Relaxed structures: P-4m2 HgCdTe2(112) [zincblende (110)] on P63/mmc BaAgSb(10-12)

2 cells of HgCdTe2(112) on 2 of BaAgSb(10-12), with [11-1] along [1-210]; the film is strained by +4.8% and −4.4% in the plane and +0.6% along its normal. The learned potential PET-MAD placed the film on the substrate, for up to three pairs of terminations. DFT then relaxed up to 6 Å on each side of the interface, with the rest of the substrate held and the rest of the film rigid, and the same atoms of each slab alone.

The strained slab of P-4m2 HgCdTe2(112) [zincblende (110)] alone (20 Cd, 20 Hg and 40 Te atoms), relaxed in r2SCAN+rVV10:
80
Lattice="9.6881 0 0 0 12.4575 0 0 0 34.56" pbc="T T F"
Te 0.059 0.299 6.595
Te 4.88 0.271 6.627
Te 0.06 6.528 6.594
Te 4.881 6.499 6.627
Cd 2.476 1.492 7.401
Hg 7.305 1.452 7.359
Cd 2.477 7.721 7.401
Hg 7.306 7.681 7.358
Hg 0.046 5.183 9.047
Hg 0.046 11.412 9.047
Cd 4.906 5.098 9.069
Cd 4.906 11.326 9.069
Te 2.467 3.609 9.194
Te 7.332 3.59 9.17
Te 2.467 9.838 9.194
Te 7.331 9.819 9.169
Te 0.052 0.443 11.471
Te 4.915 0.419 11.465
Hg 2.491 1.93 11.477
Cd 7.319 1.949 11.458
Te 4.915 6.647 11.465
Te 0.052 6.672 11.471
Hg 2.491 8.159 11.477
Cd 7.319 8.178 11.458
Te 7.323 3.533 13.79
Te 2.461 3.558 13.795
Hg 4.899 5.044 13.801
Cd 0.039 5.064 13.782
Te 2.461 9.786 13.795
Te 7.323 9.762 13.79
Cd 0.039 11.292 13.782
Hg 4.899 11.273 13.801
Te 0.043 0.419 16.114
Te 4.869 0.443 16.119
Cd 2.447 1.949 16.107
Hg 7.308 1.93 16.125
Te 0.043 6.647 16.114
Te 4.869 6.672 16.119
Cd 2.447 8.178 16.107
Hg 7.308 8.159 16.125
Te 2.451 3.533 18.438
Te 7.277 3.558 18.444
Hg 0.028 5.044 18.45
Cd 4.856 5.064 18.431
Te 2.451 9.762 18.438
Te 7.277 9.786 18.444
Hg 0.028 11.273 18.45
Cd 4.856 11.292 18.431
Te 4.86 0.419 20.762
Te 9.685 0.443 20.768
Hg 2.436 1.93 20.774
Cd 7.264 1.949 20.755
Te 4.86 6.647 20.762
Te 9.685 6.672 20.768
Hg 2.436 8.159 20.774
Cd 7.264 8.178 20.755
Te 7.268 3.533 23.087
Te 2.405 3.558 23.092
Hg 4.844 5.044 23.098
Cd 9.672 5.064 23.079
Te 2.405 9.786 23.092
Te 7.268 9.762 23.087
Hg 4.844 11.273 23.098
Cd 9.672 11.292 23.079
Te 4.849 0.5 25.385
Te 9.677 0.459 25.394
Te 4.849 6.729 25.385
Te 9.677 6.688 25.394
Cd 2.408 1.98 25.464
Hg 7.277 2.062 25.52
Cd 2.408 8.209 25.464
Hg 7.277 8.29 25.52
Hg 0.042 4.571 27.228
Cd 4.848 4.607 27.183
Hg 0.042 10.799 27.228
Cd 4.848 10.836 27.183
Te 2.453 3.341 27.935
Te 2.453 9.57 27.935
Te 7.272 3.396 27.979
Te 7.272 9.624 27.979
